Relaxed point defects in AuCuInAlSe4 (I-4)

Each is one defect in a periodic cell, named by the atoms that it adds and removes. Nearby atoms may have rearranged, and its site needn't be the most stable one. Unless it was free, the lattice is the bulk crystal's, which may come from another functional.

One Cu vacancy (Al6Au6Cu5In6Se24, charge -1), relaxed in r2SCAN:
47
Lattice="2.9238 -8.7713 -5.7026 2.9238 8.7713 -5.7026 8.7713 -2.9238 5.7026" pbc="T T T"
Cu 5.864 -2.898 -8.588
In 8.746 0.003 -8.499
Se 7.012 1.395 -7.171
Se 4.7 4.407 -7.182
Se 7.128 -4.415 -7.128
Se 4.555 -1.497 -7.086
Se 10.439 -1.461 -7.122
Au 8.713 -2.861 -5.823
Al 5.857 -5.841 -5.655
Au 3.055 -3.098 -5.707
Al 5.864 -0.04 -5.656
Al 5.811 5.87 -5.654
Al 11.681 -0.017 -5.637
Se 7.327 -7.154 -4.253
Se 10.239 -4.527 -4.282
Se 4.38 1.299 -4.309
Se 10.201 1.343 -4.311
Se 7.305 4.558 -4.281
Se 4.357 7.21 -4.316
Se 4.4 -4.669 -4.192
Se 7.302 -1.322 -4.22
Se 13.136 -1.171 -4.146
Cu 2.936 -0.022 -2.888
Cu 8.832 -0.006 -2.857
In 5.854 2.9 -2.859
Cu 8.793 -5.837 -2.846
In 5.817 -2.989 -2.835
In 11.731 -2.92 -2.841
In 11.721 2.871 -2.799
Se 10.044 -7.337 -1.39
Se 7.502 -4.385 -1.378
Se 4.213 -1.482 -1.404
Se 10.064 -1.495 -1.378
Se 1.668 1.448 -1.4
Se 7.532 1.48 -1.416
Se 10.081 4.371 -1.389
Au 5.707 -5.894 -0.262
Au 11.734 0.154 -0.255
Au 5.815 0.06 -0.132
Au 11.472 -11.449 -0.042
Al 8.786 -2.94 0.065
Al 8.785 2.934 0.051
Se 10.247 -4.274 1.415
Se 7.317 -1.611 1.417
Se 10.236 1.603 1.43
Cu 5.881 -2.946 2.832
In 8.777 -0.019 2.903

One Al vacancy (Al5Au6Cu6In6Se24, charge -3), loosely relaxed in r2SCAN:
47
Lattice="2.9238 -8.7713 -5.7026 2.9238 8.7713 -5.7026 8.7713 -2.9238 5.7026" pbc="T T T"
In 8.73 0.099 -8.462
Cu 5.857 -2.846 -8.385
Se 10.376 -1.482 -7.097
Se 4.549 4.348 -7.052
Se 7.211 -4.344 -7.008
Se 4.699 -1.327 -6.96
Se 6.967 1.25 -7.014
Al 5.851 -5.801 -5.695
Al 5.85 5.823 -5.677
Au 14.496 -3.023 -5.571
Al 11.639 -0.097 -5.606
Au 8.877 -2.647 -4.981
Au 2.824 2.862 -4.843
Se 7.31 -7.185 -4.354
Se 4.506 1.168 -4.356
Se 10.302 -4.573 -4.293
Se 4.369 -4.508 -4.344
Se 7.112 -1.085 -4.338
Se 10.221 1.297 -4.31
Se 7.291 4.492 -4.322
Se 13.16 -1.28 -4.192
Se 4.423 7.13 -4.244
In 5.9 -2.854 -2.963
Cu 8.874 -0.262 -2.984
Cu 8.756 -5.871 -2.931
Cu 2.917 0.139 -2.919
In 5.692 2.91 -2.906
Cu 8.698 5.853 -2.914
Cu 3.139 -5.824 -2.733
In 11.778 -3.008 -2.704
Se 7.546 1.484 -1.555
Se 9.94 -7.458 -1.469
Se 7.575 -4.305 -1.47
Se 10.082 4.373 -1.497
Se 4.165 -1.506 -1.449
Se 10.131 -1.48 -1.316
Se 1.595 1.444 -1.331
Au 5.737 -5.831 -0.914
Au 11.724 -5.894 -0.821
Au 5.848 0.057 -0.32
Al 8.74 2.946 -0.12
Al 8.827 -2.915 0.077
Se 10.265 -4.255 1.419
Se 7.287 -1.608 1.379
Se 10.132 1.805 1.502
In 8.845 -5.928 2.826
In 8.808 -0.057 2.846

One Al vacancy (Al5Au6Cu6In6Se24, charge -2, atomic moments summing to 0.8 μB), relaxed in r2SCAN:
47
Lattice="2.9238 -8.7713 -5.7026 2.9238 8.7713 -5.7026 8.7713 -2.9238 5.7026" pbc="T T T"
Cu 5.841 -2.878 -8.387
In 8.732 0.087 -8.441
Se 10.383 -1.48 -7.086
Se 4.527 4.364 -7.062
Se 7.215 -4.356 -7.014
Se 4.738 -1.313 -6.986
Se 6.953 1.3 -7.046
Al 5.86 -5.822 -5.697
Al 5.845 5.825 -5.677
Au 14.551 -3.023 -5.609
Al 11.653 -0.081 -5.609
Au 8.849 -2.675 -5.012
Au 2.874 2.857 -4.942
Se 7.308 -7.186 -4.321
Se 10.289 -4.583 -4.286
Se 4.369 -4.524 -4.339
Se 7.128 -1.08 -4.346
Se 4.496 1.153 -4.327
Se 10.214 1.309 -4.325
Se 7.297 4.495 -4.33
Se 13.162 -1.311 -4.21
Se 4.416 7.13 -4.231
In 5.905 -2.854 -2.969
Cu 8.872 -0.236 -2.988
Cu 8.768 -5.88 -2.899
Cu 2.898 0.099 -2.915
In 5.72 2.907 -2.909
Cu 3.054 -5.818 -2.771
In 11.763 -3.019 -2.703
Se 7.56 -4.305 -1.463
Se 4.168 -1.505 -1.456
Se 7.534 1.471 -1.543
Se 10.073 4.385 -1.489
Se 9.985 -7.419 -1.428
Se 1.6 1.444 -1.356
Se 10.13 -1.468 -1.329
Au 5.747 -5.842 -0.818
Au 11.786 -5.861 -0.709
Au 5.81 0.079 -0.289
Al 8.741 2.939 -0.115
Al 8.816 -2.901 0.064
Se 10.261 -4.27 1.388
Se 7.28 -1.601 1.38
Se 10.15 1.771 1.477
In 8.815 -5.91 2.825
Cu 5.771 -2.914 2.785
In 8.789 -0.044 2.843

One In vacancy (Al6Au6Cu6In5Se24, charge -3), loosely relaxed in r2SCAN:
47
Lattice="2.9238 -8.7713 -5.7026 2.9238 8.7713 -5.7026 8.7713 -2.9238 5.7026" pbc="T T T"
Cu 5.957 -3.072 -8.497
In 8.734 0.032 -8.475
Cu 5.831 2.939 -8.412
Se 4.628 -1.473 -7.151
Se 10.324 -1.471 -7.013
Se 7.162 1.488 -6.99
Se 4.496 4.415 -7.012
Au 7.563 -2.94 -5.763
Al 5.882 -5.788 -5.676
Al 11.689 -0.019 -5.71
Al 5.743 0.101 -5.638
Se 10.246 -4.575 -4.426
Se 10.274 1.436 -4.45
Se 7.264 -7.244 -4.347
Se 4.348 -4.555 -4.232
Se 13.148 -1.263 -4.237
Se 4.35 7.184 -4.248
Se 7.225 -1.158 -4.146
Se 6.962 4.476 -4.111
Se 4.636 1.431 -4.048
Cu 8.886 -6.031 -3.067
In 11.719 -3.053 -2.934
Cu 8.83 0.319 -2.897
Cu 3.048 0.075 -2.848
Cu 8.514 5.768 -2.835
In 5.729 -2.884 -2.737
Se 7.652 -4.385 -1.595
Se 9.939 -1.52 -1.647
Se 7.405 1.754 -1.643
Se 4.304 4.019 -1.61
Se 10.032 4.357 -1.456
Se 10.112 -7.361 -1.439
Se 1.631 1.462 -1.363
Se 4.242 -1.352 -1.274
Au 11.707 -5.779 -0.074
Au 6.993 -0.046 -0.076
Au 11.607 5.842 -0.079
Au 5.785 -4.7 -0.042
Al 2.933 -2.883 0.049
Al 8.825 -2.949 -0.019
Au 11.688 -1.11 -0.003
Al 8.786 2.809 -0.034
Se 10.339 1.575 1.326
Se 10.281 -4.189 1.449
Se 7.374 -1.807 1.567
In 8.895 0.026 2.812
In 8.812 -5.88 2.859

One interstitial Cu atom (Al6Au6Cu7In6Se24, charge +1), loosely relaxed in r2SCAN:
49
Lattice="2.9238 -8.7713 -5.7026 2.9238 8.7713 -5.7026 8.7713 -2.9238 5.7026" pbc="T T T"
Cu 5.815 -2.961 -8.604
In 8.748 -0.04 -8.481
Se 7.08 -4.425 -7.1
Se 10.437 -1.501 -7.095
Se 4.64 -1.397 -7.103
Se 7.096 1.435 -7.079
Se 4.606 4.412 -7.104
Au 8.409 -2.577 -6.027
Au 3.241 2.619 -6.034
Al 5.823 -5.856 -5.619
Al 11.61 -0.055 -5.558
Al 5.873 0.027 -5.555
Al 5.833 5.843 -5.597
Se 10.245 -4.435 -4.374
Se 4.337 -4.5 -4.336
Se 10.169 1.348 -4.303
Se 4.349 7.167 -4.273
Se 7.275 -7.131 -4.201
Se 13.176 -1.274 -4.237
Se 4.371 1.262 -4.175
Se 7.292 4.522 -4.23
Se 7.295 -1.28 -4.147
Cu 11.535 -6.025 -3.043
Cu 8.92 -5.865 -2.919
Cu 2.979 -5.808 -2.863
In 5.822 -3.013 -2.797
In 11.702 -2.854 -2.79
Cu 2.903 -0.117 -2.833
Cu 8.824 0.05 -2.819
In 5.851 2.909 -2.768
In 11.696 2.884 -2.841
Se 7.577 -4.421 -1.452
Se 9.998 -7.489 -1.422
Se 4.201 -1.536 -1.368
Se 10.018 -1.474 -1.36
Se 1.702 1.407 -1.38
Se 7.496 1.449 -1.362
Se 10.08 4.358 -1.415
Au 11.604 -5.794 -0.471
Au 5.737 -5.668 -0.248
Au 5.668 0.13 -0.131
Al 8.797 2.922 0.01
Al 8.764 -2.973 0.072
Se 10.258 -4.297 1.399
Se 7.249 -1.652 1.366
Se 10.248 1.523 1.379
Cu 5.879 -2.963 2.836
In 8.789 -0.199 2.861
Au 8.702 -2.851 5.593

One interstitial Al atom (Al7Au6Cu6In6Se24, charge +3), loosely relaxed in r2SCAN:
49
Lattice="2.9238 -8.7713 -5.7026 2.9238 8.7713 -5.7026 8.7713 -2.9238 5.7026" pbc="T T T"
Cu 5.83 -2.956 -8.687
In 8.726 -0.069 -8.536
Se 10.469 -1.495 -7.159
Se 4.622 -1.362 -7.154
Se 7.083 -4.364 -7.108
Se 7.083 1.407 -7.125
Se 4.598 4.393 -7.124
Au 8.472 -2.548 -6.073
Au 3.184 2.606 -6.135
Al 5.886 -5.79 -5.585
Al 5.796 5.843 -5.611
Al 5.945 0.04 -5.523
Al 11.514 -0.048 -5.545
Se 13.212 -1.242 -4.358
Se 4.284 7.213 -4.37
Se 4.343 -4.497 -4.309
Se 10.106 1.386 -4.332
Se 7.236 4.514 -4.25
Se 7.295 -7.102 -4.163
Se 10.424 -4.468 -4.178
Se 7.321 -1.328 -4.162
Se 4.374 1.27 -4.245
Cu 8.95 -5.905 -2.871
Cu 2.949 -5.826 -2.875
Cu 3.057 -0.208 -2.905
Cu 8.757 0.103 -2.856
In 11.687 2.841 -2.859
In 5.859 -3.032 -2.764
In 5.806 2.917 -2.787
Al 11.661 -5.914 -2.7
In 11.781 -2.536 -2.669
Se 10.059 -7.51 -1.401
Se 7.586 -4.479 -1.433
Se 4.24 -1.576 -1.356
Se 1.961 1.397 -1.419
Se 7.442 1.465 -1.364
Se 10.074 4.358 -1.439
Se 9.894 -1.413 -1.333
Au 11.694 -5.811 -0.273
Au 5.62 -5.596 -0.308
Au 5.571 0.187 -0.153
Al 8.8 2.9 -0.04
Al 8.747 -3.02 0.087
Se 7.185 -1.678 1.294
Se 10.27 -4.302 1.421
Se 10.023 1.493 1.559
Cu 5.867 -3.018 2.764
In 8.605 -0.674 3.154
Au 8.767 -2.724 5.261

One interstitial Al atom (Al7Au6Cu6In6Se24, charge +2, atomic moments summing to 0.7 μB), relaxed in r2SCAN:
49
Lattice="2.9238 -8.7713 -5.7026 2.9238 8.7713 -5.7026 8.7713 -2.9238 5.7026" pbc="T T T"
Cu 5.86 -3.001 -8.746
In 8.728 -0.056 -8.559
Se 10.456 -1.475 -7.173
Se 7.084 -4.372 -7.122
Se 4.719 -1.49 -7.134
Se 7.06 1.395 -7.148
Se 4.575 4.381 -7.142
Au 8.479 -2.564 -6.103
Au 3.147 2.598 -6.091
Al 5.812 5.822 -5.656
Al 5.885 -5.81 -5.607
Al 5.947 -0.01 -5.55
Al 11.543 -0.03 -5.567
Se 13.255 -1.257 -4.483
Se 4.31 7.193 -4.4
Se 4.363 -4.521 -4.293
Se 4.397 1.246 -4.269
Se 10.108 1.369 -4.336
Se 7.226 4.487 -4.277
Se 7.303 -7.076 -4.156
Se 10.48 -4.391 -4.173
Se 7.347 -1.331 -4.173
Cu 2.895 -5.854 -2.917
Cu 8.969 -5.807 -2.922
Cu 3.066 -0.23 -2.935
Cu 8.72 0.134 -2.865
In 11.682 2.849 -2.883
Cu 8.757 5.717 -2.927
In 5.887 -3.029 -2.78
In 5.801 2.907 -2.783
Al 11.687 -5.826 -2.702
In 11.923 -2.343 -2.46
Se 2.007 1.412 -1.475
Se 10.008 -7.433 -1.422
Se 7.59 -4.458 -1.416
Se 4.258 -1.576 -1.372
Se 7.417 1.473 -1.354
Se 10.061 4.322 -1.445
Se 9.753 -1.309 -1.245
Au 11.721 -5.861 -0.263
Au 5.635 -5.634 -0.34
Au 5.574 0.172 -0.102
Al 8.769 2.901 -0.001
Al 8.712 -2.961 0.116
Se 10.257 -4.294 1.394
Se 7.15 -1.666 1.36
Se 9.976 1.499 1.581
In 8.446 -0.781 3.373
Au 8.836 -2.821 5.248

One interstitial Au atom (Al6Au7Cu6In6Se24, charge +1), loosely relaxed in r2SCAN:
49
Lattice="2.9238 -8.7713 -5.7026 2.9238 8.7713 -5.7026 8.7713 -2.9238 5.7026" pbc="T T T"
Cu 5.964 -2.868 -8.548
In 8.691 -0.209 -8.423
Se 7.163 -4.343 -7.061
Se 10.561 -1.464 -7.125
Se 4.655 -1.41 -7.11
Se 7.167 1.424 -7.07
Se 4.567 4.314 -7.081
Au 8.606 -2.519 -5.931
Al 5.781 5.81 -5.652
Al 5.795 -5.736 -5.644
Al 5.834 0.055 -5.606
Al 11.695 0.052 -5.612
Se 10.264 -4.372 -4.374
Se 4.328 7.204 -4.375
Se 4.324 -4.453 -4.288
Se 4.361 1.417 -4.323
Se 10.185 1.367 -4.316
Se 7.257 -1.251 -4.176
Se 13.179 -1.194 -4.201
Se 7.277 4.556 -4.249
Se 7.012 -6.951 -3.969
Cu 8.956 -5.816 -3.015
Cu 8.912 -0.085 -2.905
Cu 2.925 0.147 -2.94
Cu 8.812 5.736 -2.851
Cu 3.036 -5.825 -2.805
In 5.877 -2.998 -2.78
In 11.765 -2.916 -2.829
In 5.827 2.927 -2.801
In 11.738 2.858 -2.831
Se 4.009 -1.558 -1.554
Se 7.688 1.567 -1.483
Se 10.017 -7.27 -1.392
Se 7.626 -4.411 -1.437
Se 10.096 -1.509 -1.387
Se 1.701 1.539 -1.409
Se 10.174 4.385 -1.393
Au 11.539 -11.397 -0.175
Au 11.705 -5.762 -0.21
Au 5.738 -5.596 -0.245
Au 11.448 0.216 -0.116
Al 8.898 -3.005 0.043
Au 5.814 -1.329 0.047
Al 8.831 3.042 0.058
Au 5.961 1.437 0.243
Se 10.32 -4.273 1.47
Se 10.24 1.75 1.508
Se 7.58 -1.788 1.634
In 8.828 0.141 2.963

One interstitial In atom (Al6Au6Cu6In7Se24, charge +3), relaxed in r2SCAN:
49
Lattice="2.9238 -8.7713 -5.7026 2.9238 8.7713 -5.7026 8.7713 -2.9238 5.7026" pbc="T T T"
Cu 5.899 -3.088 -8.657
In 8.572 -0.288 -8.359
Se 4.71 -1.478 -7.188
Se 10.533 -1.483 -7.157
Se 4.585 4.283 -7.19
Se 7.219 -4.377 -7.097
Se 7.132 1.435 -7.085
Au 8.574 -2.53 -5.902
Al 5.784 5.738 -5.689
Al 5.876 -5.697 -5.614
Al 5.822 0.016 -5.628
Al 11.629 0.026 -5.601
Se 10.25 -4.406 -4.43
Se 4.329 1.394 -4.404
Se 4.275 7.11 -4.402
Se 4.334 -4.447 -4.316
Se 13.135 -1.309 -4.278
Se 10.13 1.355 -4.328
Se 7.297 4.481 -4.313
Se 7.322 -1.197 -4.164
Se 7.108 -6.98 -3.913
Cu 9.144 -5.931 -2.954
Cu 3.202 -0.136 -3.023
Cu 3.026 -5.942 -2.948
In 6.06 -3.089 -2.894
In 11.694 2.835 -2.879
In 5.818 2.855 -2.874
Cu 8.758 5.742 -2.924
In 11.718 -2.965 -2.779
Cu 8.963 -0.059 -2.767
Se 7.752 -4.473 -1.453
Se 4.227 -1.728 -1.514
Se 10.212 4.478 -1.468
Se 2.09 1.354 -1.37
Se 7.697 1.582 -1.445
Se 10.173 -7.375 -1.296
Se 10.275 -1.401 -1.288
Au 5.802 -5.619 -0.338
Au 11.76 -11.367 -0.198
Au 11.655 -5.488 -0.156
Al 8.965 -2.915 -0.042
Al 8.974 3.109 0.019
Au 11.491 0.945 0.075
Au 4.511 0.013 0.155
In 6.98 0.911 1.013
Se 10.24 -4.217 1.5
Se 7.385 -1.717 1.452
Se 9.829 1.605 1.714
In 8.641 -0.625 3.511

One interstitial In atom (Al6Au6Cu6In7Se24, charge +1), loosely relaxed in r2SCAN:
49
Lattice="2.9238 -8.7713 -5.7026 2.9238 8.7713 -5.7026 8.7713 -2.9238 5.7026" pbc="T T T"
Cu 5.991 -2.822 -8.581
In 8.714 -0.018 -8.474
Cu 5.828 2.951 -8.501
Se 4.671 -1.371 -7.161
Se 10.522 -1.358 -7.153
Se 7.152 -4.304 -7.074
Se 7.115 1.484 -7.072
Se 4.505 4.369 -7.077
Au 3.172 -2.911 -5.882
Au 8.762 -2.678 -5.895
Al 5.722 -5.679 -5.722
Al 5.767 5.833 -5.675
Al 5.85 0.052 -5.621
Al 11.701 0.077 -5.581
Se 10.255 -4.461 -4.357
Se 4.382 7.263 -4.358
Se 13.189 -1.25 -4.265
Se 4.359 1.363 -4.292
Se 7.245 4.502 -4.331
Se 4.341 -4.488 -4.195
Se 7.317 -1.262 -4.241
Se 10.2 1.338 -4.214
Se 7.035 -6.894 -4.142
Cu 8.871 -5.773 -2.871
In 11.746 -2.903 -2.871
Cu 2.848 0.187 -2.878
Cu 8.64 5.773 -2.894
In 5.885 -2.905 -2.815
Cu 8.789 -0.009 -2.828
In 5.781 2.964 -2.828
Se 4.087 -1.462 -1.452
Se 7.58 1.6 -1.479
Se 1.578 1.667 -1.486
Se 7.554 -4.379 -1.415
Se 10.058 -1.532 -1.426
Se 10.088 4.435 -1.423
Se 10.023 -7.176 -1.225
Au 5.923 -5.855 -0.15
Au 11.505 0.029 -0.083
Al 9.008 -3.117 0.023
Al 8.886 3.016 0.03
Au 5.865 -1.609 0.227
In 6.56 0.932 0.987
Se 10.359 1.761 1.441
Se 10.451 -4.34 1.47
Se 7.734 -2.097 1.73
In 8.683 0.274 2.812
In 8.803 -5.817 2.872
Au 8.761 -2.77 5.509

One interstitial In atom (Al6Au6Cu6In7Se24, charge +2, atomic moments summing to 0.7 μB), relaxed in r2SCAN:
49
Lattice="2.9238 -8.7713 -5.7026 2.9238 8.7713 -5.7026 8.7713 -2.9238 5.7026" pbc="T T T"
Cu 5.958 -3.105 -8.665
In 8.576 -0.293 -8.347
Se 4.739 -1.476 -7.184
Se 10.571 -1.466 -7.164
Se 4.633 4.289 -7.2
Se 7.227 -4.398 -7.067
Se 7.154 1.429 -7.041
Au 8.632 -2.555 -5.935
Al 5.782 5.741 -5.66
Al 5.805 -5.678 -5.61
Al 5.832 0.008 -5.612
Al 11.676 0.028 -5.597
Se 10.252 -4.415 -4.405
Se 4.337 1.372 -4.374
Se 4.285 7.126 -4.4
Se 4.305 -4.399 -4.293
Se 10.165 1.346 -4.332
Se 7.287 4.502 -4.265
Se 13.14 -1.301 -4.238
Se 7.341 -1.232 -4.182
Se 6.964 -6.933 -3.89
Cu 9.099 -5.97 -2.972
Cu 3.171 -0.137 -2.996
Cu 3.069 -5.955 -2.927
In 6.055 -3.074 -2.86
In 5.835 2.837 -2.851
In 11.695 2.832 -2.854
Cu 8.809 5.708 -2.88
In 11.722 -2.984 -2.767
Cu 9.002 -0.112 -2.814
Se 7.736 -4.487 -1.456
Se 4.204 -1.712 -1.488
Se 7.749 1.572 -1.521
Se 2.007 1.411 -1.408
Se 10.226 4.446 -1.405
Se 10.163 -7.363 -1.291
Se 10.274 -1.429 -1.276
Au 11.677 -11.235 -0.268
Au 5.785 -5.574 -0.272
Au 11.651 -5.493 -0.208
Al 8.959 -2.956 -0.034
Al 8.925 3.066 0.034
Au 11.599 0.911 0.102
Au 4.36 0.032 0.188
In 6.844 0.873 0.924
Se 7.392 -1.799 1.413
Se 10.252 -4.247 1.499
Se 9.927 1.613 1.704
In 8.704 -0.429 3.259

Se in place of one Cu atom (Al6Au6Cu5In6Se25, charge +1), loosely relaxed in r2SCAN:
48
Lattice="2.9238 -8.7713 -5.7026 2.9238 8.7713 -5.7026 8.7713 -2.9238 5.7026" pbc="T T T"
Cu 5.93 -2.94 -8.508
In 8.815 -0.006 -8.426
Se 7.204 -4.478 -7.146
Se 4.622 -1.48 -7.106
Se 10.489 -1.49 -7.101
Se 7.047 1.329 -7.129
Se 4.262 4.408 -6.811
Au 8.656 -2.813 -5.904
Al 5.946 -5.898 -5.668
Al 5.916 -0.083 -5.602
Al 5.902 5.797 -5.589
Se 4.583 -4.211 -4.664
Se 13.243 -1.361 -4.369
Se 10.25 -4.471 -4.325
Se 10.245 1.298 -4.284
Se 7.412 4.447 -4.338
Se 7.338 -7.139 -4.196
Se 7.384 -1.322 -4.187
Se 4.456 1.233 -4.207
Se 4.47 7.118 -4.209
Se 2.494 -5.112 -3.254
Cu 8.878 -5.788 -2.888
In 5.923 -2.974 -2.786
In 11.725 -2.979 -2.772
Cu 2.972 -0.001 -2.775
Cu 8.821 0.047 -2.823
In 5.964 2.887 -2.834
In 11.644 2.941 -2.83
Se 10.062 -7.364 -1.45
Se 7.55 -4.428 -1.382
Se 4.195 -1.578 -1.407
Se 10.048 -1.508 -1.418
Se 9.966 4.382 -1.409
Se 1.677 1.431 -1.343
Se 7.521 1.418 -1.337
Au 5.874 -6.042 -0.354
Au 11.278 -5.422 -0.408
Au 0.114 -0.289 -0.189
Au 5.694 0.036 -0.098
Al 8.789 -8.753 0.034
Al 8.763 -2.921 0.061
Al 8.767 2.905 0.081
Au 11.417 -0.293 0.343
Se 7.298 -1.585 1.397
Se 10.219 -4.168 1.514
Se 10.247 1.659 1.523
Cu 5.842 -2.927 2.76
In 8.816 -0.069 2.885

Se in place of one Al atom (Al5Au6Cu6In6Se25, charge +1), loosely relaxed in r2SCAN:
48
Lattice="2.9238 -8.7713 -5.7026 2.9238 8.7713 -5.7026 8.7713 -2.9238 5.7026" pbc="T T T"
Cu 5.897 -2.955 -8.604
Se 7.152 1.58 -7.286
Se 4.55 -1.593 -7.208
Se 7.121 -4.395 -7.08
Se 10.439 -1.456 -7.141
Se 4.574 4.39 -7.098
Au 8.794 -2.889 -5.831
Al 11.667 -0.012 -5.651
Al 5.857 -5.855 -5.642
Al 5.838 5.838 -5.639
Se 5.87 0.013 -5.501
Se 7.347 -7.156 -4.298
Se 10.204 -4.562 -4.309
Se 4.377 -4.505 -4.324
Se 13.134 -1.322 -4.28
Se 10.21 1.309 -4.286
Se 7.331 4.536 -4.283
Se 4.373 7.175 -4.303
Se 4.245 1.45 -4.162
Se 7.448 -1.484 -4.103
Cu 2.894 -5.777 -2.955
In 5.875 -8.778 -2.869
Cu 8.803 -5.878 -2.874
In 11.683 -2.971 -2.86
Cu 8.862 -0.08 -2.836
Cu 2.932 0.022 -2.822
In 11.678 2.899 -2.812
In 5.894 2.965 -2.767
In 5.824 -3.03 -2.728
Se 10.031 -7.351 -1.393
Se 7.565 -4.424 -1.378
Se 4.19 -1.502 -1.394
Se 10.108 -1.516 -1.362
Se 7.549 1.447 -1.435
Se 1.651 1.471 -1.382
Se 10.024 4.36 -1.416
Au 5.815 -5.875 -0.181
Au 11.596 -5.738 -0.167
Au 5.837 0.04 -0.184
Au 11.604 0.111 -0.063
Al 8.765 2.919 0.034
Al 8.788 -2.938 0.072
Se 7.298 -1.607 1.39
Se 10.237 -4.233 1.479
Se 10.198 1.632 1.474
Cu 5.875 -2.923 2.807
In 8.744 -0.043 2.895
Au 8.71 -2.901 5.557

Se in place of one Au atom (Al6Au5Cu6In6Se25, charge +1), loosely relaxed in r2SCAN:
48
Lattice="2.9238 -8.7713 -5.7026 2.9238 8.7713 -5.7026 8.7713 -2.9238 5.7026" pbc="T T T"
Cu 5.837 -2.999 -8.596
Se 4.598 -1.452 -7.188
Se 10.465 -1.447 -7.191
Se 7.171 -4.384 -7.131
Se 7.067 1.446 -7.138
Se 4.534 4.37 -7.117
Au 8.784 -2.793 -5.825
Al 5.808 -0.006 -5.679
Al 5.902 5.74 -5.725
Al 5.939 -5.762 -5.607
Se 3.505 -8.266 -5.274
Se 10.186 -4.565 -4.361
Se 7.346 -7.152 -4.267
Se 4.384 -4.498 -4.317
Se 7.286 -1.295 -4.299
Se 4.322 1.303 -4.316
Se 10.188 1.294 -4.289
Se 7.314 4.473 -4.267
Se 13.061 -1.142 -4.227
Se 4.488 7.01 -4.24
Cu 2.947 -5.757 -2.856
Cu 8.802 -5.834 -2.869
In 11.654 -2.999 -2.899
Cu 2.941 -0.041 -2.881
Cu 8.743 -0.002 -2.872
In 5.848 -8.727 -2.822
In 5.871 -2.935 -2.842
In 5.84 2.843 -2.838
In 11.6 2.914 -2.787
Cu 8.794 5.686 -2.812
Se 10.021 -1.529 -1.465
Se 10.069 -7.281 -1.39
Se 7.496 -4.404 -1.42
Se 4.194 -1.518 -1.418
Se 7.434 1.368 -1.396
Se 1.768 1.554 -1.436
Se 10.052 4.326 -1.305
Au 11.559 0.032 -0.164
Au 5.822 -5.883 -0.126
Au 11.678 -5.678 -0.1
Al 8.701 -8.717 -0.042
Al 8.775 -2.961 0.02
Au 5.812 -0.101 -0.011
Al 8.723 2.862 -0.028
Se 7.272 -1.725 1.44
Se 10.176 1.572 1.429
Se 10.192 -4.252 1.468
In 8.633 -0.003 2.804

Se in place of one Au atom (Al6Au5Cu6In6Se25, charge -1), loosely relaxed in r2SCAN:
48
Lattice="2.9238 -8.7713 -5.7026 2.9238 8.7713 -5.7026 8.7713 -2.9238 5.7026" pbc="T T T"
Cu 5.981 -3.106 -8.675
In 8.751 -0.158 -8.59
Se 4.671 -1.515 -7.18
Se 7.182 1.375 -7.158
Se 10.483 -1.453 -7.11
Se 4.636 4.347 -7.133
Se 7.115 -4.44 -7.029
Se 3.412 -7.414 -6.014
Au 8.562 -2.675 -6.018
Au 8.656 2.963 -5.769
Al 5.616 -5.99 -5.729
Al 5.925 -0.064 -5.705
Al 11.6 0.063 -5.581
Al 5.875 5.775 -5.618
Se 4.428 1.281 -4.466
Se 4.352 7.096 -4.387
Se 7.168 -7.163 -4.288
Se 4.364 -4.502 -4.289
Se 10.121 -4.484 -4.328
Se 7.34 -1.282 -4.189
Se 13.015 -1.254 -4.17
Se 10.136 1.337 -4.189
Se 7.293 4.49 -4.164
Cu 3.232 -0.39 -3.151
Cu 8.694 -5.822 -2.951
Cu 2.981 -5.893 -2.873
In 5.9 -3.002 -2.836
In 11.627 -3.026 -2.772
In 5.772 2.823 -2.796
Cu 8.852 -0.071 -2.698
In 11.61 2.92 -2.697
Cu 8.863 5.67 -2.726
Se 2.284 1.52 -2.08
Se 9.872 -7.291 -1.424
Se 7.498 -4.425 -1.369
Se 4.289 -1.589 -1.365
Se 7.457 1.405 -1.358
Se 10.142 -1.497 -1.24
Se 10.127 4.373 -1.161
Au 11.679 -5.862 -0.335
Au 5.769 0.023 0.049
Au 11.562 0.678 0.049
Al 8.786 -2.971 0.075
Al 8.677 2.929 0.058
Se 10.195 -4.397 1.401
Se 7.257 -1.733 1.458
Se 9.95 1.622 1.633
In 8.61 -0.223 3.111

Se in place of one In atom (Al6Au6Cu6In5Se25, charge +1), relaxed in r2SCAN:
48
Lattice="2.9238 -8.7713 -5.7026 2.9238 8.7713 -5.7026 8.7713 -2.9238 5.7026" pbc="T T T"
Cu 5.732 -2.872 -8.624
In 8.781 -0.018 -8.52
Se 6.986 -4.301 -7.129
Se 10.449 -1.468 -7.1
Se 4.568 -1.438 -7.065
Se 7.154 1.453 -7.082
Se 4.593 4.344 -7.068
Au 8.637 -2.854 -5.892
Au 3.005 2.718 -5.792
Al 11.734 -0.015 -5.658
Al 5.793 -5.837 -5.633
Al 5.889 0.007 -5.64
Al 5.824 5.82 -5.619
Se 10.221 -4.538 -4.351
Se 7.297 -7.135 -4.282
Se 4.333 -4.497 -4.302
Se 13.189 -1.312 -4.258
Se 10.267 1.345 -4.35
Se 4.364 7.17 -4.278
Se 7.323 -1.326 -4.24
Se 4.4 1.287 -4.204
Se 7.313 4.545 -4.182
Cu 2.967 -5.852 -2.859
Cu 8.822 -5.853 -2.919
In 11.709 -2.965 -2.867
Cu 8.92 -0.037 -2.94
In 5.838 -2.977 -2.808
Cu 2.985 -0.035 -2.832
In 11.73 2.877 -2.813
Se 5.802 2.928 -2.567
Se 10.05 -7.37 -1.461
Se 7.627 1.355 -1.469
Se 7.536 -4.423 -1.426
Se 10.062 -1.516 -1.413
Se 1.674 1.463 -1.415
Se 10.06 4.338 -1.424
Se 4.226 -1.522 -1.345
Au 11.537 -5.777 -0.194
Au 5.827 0.157 -0.191
Au 5.735 -5.624 -0.089
Al 8.786 2.898 0.03
Al 8.764 -2.951 0.051
Se 7.273 -1.608 1.366
Se 10.253 1.564 1.373
Se 10.25 -4.216 1.464
Cu 5.889 -2.916 2.816
In 8.787 -0.045 2.84
Au 8.736 -2.894 5.55
